Relaxed structures from a DFT study of these cases:
- Ni in place of one Si atom in the top plane of the Co/Si-terminated CoSi(100) surface
- Ni in place of one Si atom 0.6 Å below the Co/Si-terminated CoSi(100) surface
- Ni in place of one Si atom 3.0 Å below the Co/Si-terminated CoSi(100) surface
- Ni in place of one Si atom 4.4 Å below the Co/Si-terminated CoSi(100) surface

They can include metastable forms, forms that only their symmetry keeps from distorting, and reference structures, such as a clean host or a free molecule. Many lattices were held, and may come from another functional. Learned potentials proposed many of the starting structures, and made any amorphous part.

A slab (40 Co, 1 Ni and 39 Si atoms), relaxed in rev-vdW-DF2 with the first 24 atoms held:
80
Lattice="8.833 0 0 0 8.833 0 0 0 23.3" pbc="T T F"
Co 3.776 1.568 5.5
Co 8.193 1.568 5.5
Co 3.776 5.985 5.5
Co 8.193 5.985 5.5
Si 2.903 3.722 5.555
Si 7.319 3.722 5.555
Si 2.903 8.139 5.555
Si 7.319 8.139 5.555
Si 1.514 1.514 6.374
Si 5.93 1.514 6.374
Co 0.64 3.776 6.428
Co 5.056 3.776 6.428
Si 1.514 5.93 6.374
Si 5.93 5.93 6.374
Co 0.64 8.193 6.428
Co 5.056 8.193 6.428
Co 2.848 2.848 7.708
Co 7.265 2.848 7.708
Co 2.848 7.265 7.708
Co 7.265 7.265 7.708
Si 3.722 0.695 7.763
Si 8.139 0.695 7.763
Si 3.722 5.111 7.763
Si 8.139 5.111 7.763
Co 1.577 0.632 8.633
Co 5.993 0.633 8.632
Si 0.688 2.894 8.569
Si 5.104 2.894 8.565
Co 1.575 5.044 8.633
Co 5.994 5.048 8.633
Si 0.687 7.307 8.565
Si 5.104 7.308 8.564
Co 3.779 1.555 9.92
Co 8.195 1.558 9.919
Co 3.777 5.967 9.92
Co 8.197 5.97 9.923
Si 2.9 3.708 9.98
Si 7.325 3.711 9.976
Si 2.902 8.121 9.969
Si 7.319 8.126 9.972
Si 1.512 1.507 10.786
Si 5.931 1.504 10.785
Co 5.059 3.766 10.829
Si 1.513 5.908 10.789
Si 5.927 5.92 10.785
Co 0.638 8.173 10.83
Co 5.057 8.173 10.825
Co 0.64 3.751 10.86
Co 2.84 2.837 12.128
Co 7.255 2.842 12.125
Co 2.831 7.249 12.116
Co 7.246 7.251 12.121
Si 3.721 0.665 12.183
Si 8.14 0.685 12.19
Si 3.717 5.087 12.209
Si 8.137 5.081 12.199
Co 1.551 0.624 12.969
Co 6.001 0.629 12.996
Si 5.121 2.917 12.989
Co 1.573 5.063 13.021
Co 5.978 5.076 13.016
Si 0.677 7.3 12.981
Si 5.082 7.314 13
Si 0.735 2.852 13.086
Co 8.106 1.546 14.316
Co 3.844 1.578 14.262
Co 3.68 6.003 14.33
Co 8.119 5.982 14.31
Si 7.304 3.734 14.523
Si 7.27 8.139 14.547
Si 2.877 3.685 14.589
Si 2.858 8.248 14.568
Ni 1.598 1.649 15.145
Co 5.101 3.806 15.124
Co 0.64 3.852 15.119
Si 1.449 6.051 15.146
Co 0.625 8.229 15.05
Co 5.072 8.212 15.103
Si 5.931 1.591 15.158
Si 5.854 6.018 15.165

A slab (40 Co, 1 Ni and 39 Si atoms), relaxed in rev-vdW-DF2 with the first 24 atoms held:
80
Lattice="8.833 0 0 0 8.833 0 0 0 23.3" pbc="T T F"
Co 3.776 1.568 5.5
Co 8.193 1.568 5.5
Co 3.776 5.985 5.5
Co 8.193 5.985 5.5
Si 2.903 3.722 5.555
Si 7.319 3.722 5.555
Si 2.903 8.139 5.555
Si 7.319 8.139 5.555
Si 1.514 1.514 6.374
Si 5.93 1.514 6.374
Co 0.64 3.776 6.428
Co 5.056 3.776 6.428
Si 1.514 5.93 6.374
Si 5.93 5.93 6.374
Co 0.64 8.193 6.428
Co 5.056 8.193 6.428
Co 2.848 2.848 7.708
Co 7.265 2.848 7.708
Co 2.848 7.265 7.708
Co 7.265 7.265 7.708
Si 3.722 0.695 7.763
Si 8.139 0.695 7.763
Si 3.722 5.111 7.763
Si 8.139 5.111 7.763
Co 1.577 0.632 8.631
Co 5.993 0.632 8.635
Si 0.687 2.894 8.565
Si 5.107 2.895 8.566
Co 1.576 5.05 8.632
Co 5.992 5.046 8.636
Si 0.688 7.31 8.563
Si 5.105 7.307 8.566
Co 3.791 1.554 9.916
Co 8.192 1.558 9.921
Co 3.784 5.967 9.925
Co 8.191 5.972 9.916
Si 2.909 3.714 9.965
Si 7.317 3.709 9.984
Si 2.908 8.125 9.97
Si 7.32 8.127 9.972
Si 1.511 1.501 10.781
Si 5.932 1.505 10.797
Co 0.639 3.752 10.829
Co 5.058 3.764 10.847
Si 1.51 5.926 10.781
Si 5.931 5.916 10.795
Co 0.643 8.182 10.827
Co 5.061 8.174 10.832
Co 2.851 2.818 12.08
Co 7.243 2.837 12.143
Co 2.854 7.258 12.112
Co 7.263 7.261 12.118
Si 3.744 0.669 12.199
Si 8.149 0.682 12.19
Si 3.708 5.061 12.233
Si 8.14 5.095 12.186
Co 1.597 0.643 13.006
Co 6.004 0.641 13.024
Si 0.741 2.915 13.016
Si 5.062 2.897 13.04
Co 6.007 5.048 13.024
Co 1.531 5.103 12.964
Si 0.7 7.319 12.991
Si 5.127 7.301 12.997
Co 3.768 1.465 14.35
Co 8.177 1.551 14.303
Co 3.773 5.995 14.305
Co 8.169 5.996 14.31
Ni 2.888 3.696 14.437
Si 2.922 8.12 14.531
Si 7.348 8.151 14.544
Si 7.312 3.724 14.555
Si 1.543 1.655 15.141
Co 0.621 3.8 15.097
Co 5.14 3.779 15.13
Si 1.543 5.952 15.12
Co 0.729 8.209 15.103
Co 5.135 8.184 15.114
Si 5.933 1.564 15.182
Si 5.941 6.008 15.171

A slab (40 Co, 1 Ni and 39 Si atoms), relaxed in rev-vdW-DF2 with the first 24 atoms held:
80
Lattice="8.833 0 0 0 8.833 0 0 0 23.3" pbc="T T F"
Co 3.776 1.568 5.5
Co 8.193 1.568 5.5
Co 3.776 5.985 5.5
Co 8.193 5.985 5.5
Si 2.903 3.722 5.555
Si 7.319 3.722 5.555
Si 2.903 8.139 5.555
Si 7.319 8.139 5.555
Si 1.514 1.514 6.374
Si 5.93 1.514 6.374
Co 0.64 3.776 6.428
Co 5.056 3.776 6.428
Si 1.514 5.93 6.374
Si 5.93 5.93 6.374
Co 0.64 8.193 6.428
Co 5.056 8.193 6.428
Co 2.848 2.848 7.708
Co 7.265 2.848 7.708
Co 2.848 7.265 7.708
Co 7.265 7.265 7.708
Si 3.722 0.695 7.763
Si 8.139 0.695 7.763
Si 3.722 5.111 7.763
Si 8.139 5.111 7.763
Co 1.583 0.625 8.646
Co 6.001 0.646 8.628
Si 0.691 2.888 8.578
Si 5.116 2.899 8.562
Co 1.572 5.048 8.624
Co 5.993 5.041 8.627
Si 0.696 7.317 8.575
Si 5.106 7.306 8.561
Co 3.774 1.594 9.849
Co 8.214 1.56 9.934
Co 3.754 5.971 9.909
Co 8.184 5.971 9.912
Si 2.878 3.713 9.992
Si 7.3 3.692 9.978
Si 7.321 8.129 9.969
Si 2.937 8.185 10.062
Co 5.124 8.116 10.749
Si 1.592 1.487 10.844
Si 5.832 1.465 10.839
Co 0.621 3.773 10.845
Co 5.031 3.764 10.834
Si 1.489 5.922 10.768
Si 5.917 5.918 10.775
Co 0.63 8.186 10.842
Co 7.2 2.846 12.121
Co 2.769 7.194 12.121
Co 7.225 7.257 12.137
Ni 3.707 0.671 12.185
Si 8.129 0.703 12.184
Co 2.774 2.938 12.199
Si 3.699 5.094 12.197
Si 8.094 5.101 12.185
Si 5.018 7.428 12.945
Co 1.454 0.724 13.049
Si 5.004 2.816 12.976
Si 0.626 2.932 13.02
Co 1.521 5.09 13.032
Co 5.942 5.064 13.005
Si 0.648 7.343 13.007
Co 6.055 0.66 13.051
Co 8.08 1.613 14.34
Co 3.681 6.028 14.29
Co 8.098 6.006 14.302
Co 3.619 1.637 14.426
Si 2.882 8.235 14.362
Si 7.239 3.769 14.533
Si 7.277 8.165 14.543
Si 2.818 3.796 14.581
Co 0.597 3.844 15.13
Co 5.028 3.831 15.084
Si 5.838 6.054 15.113
Co 0.646 8.238 15.122
Co 5.046 8.255 15.097
Si 5.819 1.643 15.163
Si 1.391 1.651 15.2
Si 1.438 6.05 15.167

A slab (40 Co, 1 Ni and 39 Si atoms), relaxed in rev-vdW-DF2 with the first 24 atoms held:
80
Lattice="8.833 0 0 0 8.833 0 0 0 23.3" pbc="T T F"
Co 3.776 1.568 5.5
Co 8.193 1.568 5.5
Co 3.776 5.985 5.5
Co 8.193 5.985 5.5
Si 2.903 3.722 5.555
Si 7.319 3.722 5.555
Si 2.903 8.139 5.555
Si 7.319 8.139 5.555
Si 1.514 1.514 6.374
Si 5.93 1.514 6.374
Co 0.64 3.776 6.428
Co 5.056 3.776 6.428
Si 1.514 5.93 6.374
Si 5.93 5.93 6.374
Co 0.64 8.193 6.428
Co 5.056 8.193 6.428
Co 2.848 2.848 7.708
Co 7.265 2.848 7.708
Co 2.848 7.265 7.708
Co 7.265 7.265 7.708
Si 3.722 0.695 7.763
Si 8.139 0.695 7.763
Si 3.722 5.111 7.763
Si 8.139 5.111 7.763
Co 5.969 0.614 8.539
Co 1.576 0.623 8.617
Si 0.698 2.925 8.562
Co 6.008 5.037 8.638
Co 1.573 5.072 8.634
Si 0.675 7.325 8.572
Si 5.112 7.307 8.561
Si 5.141 2.847 8.654
Co 3.688 1.552 9.894
Co 8.283 1.585 9.885
Co 3.77 5.989 9.903
Co 8.181 6.02 9.92
Si 7.271 3.639 10.028
Si 2.905 3.729 9.966
Si 2.898 8.139 9.978
Si 7.267 8.245 10.015
Si 1.533 1.527 10.791
Ni 5.96 1.556 10.785
Co 0.651 3.802 10.825
Co 5.031 3.864 10.85
Si 1.507 5.954 10.789
Si 5.95 5.953 10.78
Co 5.045 8.112 10.808
Co 0.632 8.211 10.847
Si 3.842 0.744 12.119
Si 8.09 0.759 12.144
Co 2.862 2.876 12.124
Co 2.855 7.278 12.124
Co 7.273 7.289 12.14
Co 7.362 2.955 12.226
Si 3.74 5.129 12.211
Si 8.171 5.142 12.2
Si 5.185 2.875 12.922
Co 1.64 0.683 12.994
Si 0.73 2.939 13.008
Co 1.6 5.114 13.027
Co 6.014 5.11 13.031
Si 5.121 7.343 13.004
Si 0.707 7.372 13.006
Co 6.033 0.635 13.101
Co 3.775 1.598 14.279
Co 8.191 1.588 14.325
Co 3.756 6.011 14.325
Co 8.178 6.029 14.328
Si 2.938 3.757 14.505
Si 7.363 3.773 14.529
Si 2.933 8.192 14.51
Si 7.351 8.19 14.566
Si 1.524 1.629 15.149
Co 0.732 3.835 15.128
Co 5.132 3.807 15.079
Co 5.116 8.231 15.135
Co 0.724 8.256 15.116
Si 5.924 1.628 15.185
Si 5.918 6.034 15.174
Si 1.508 6.056 15.17
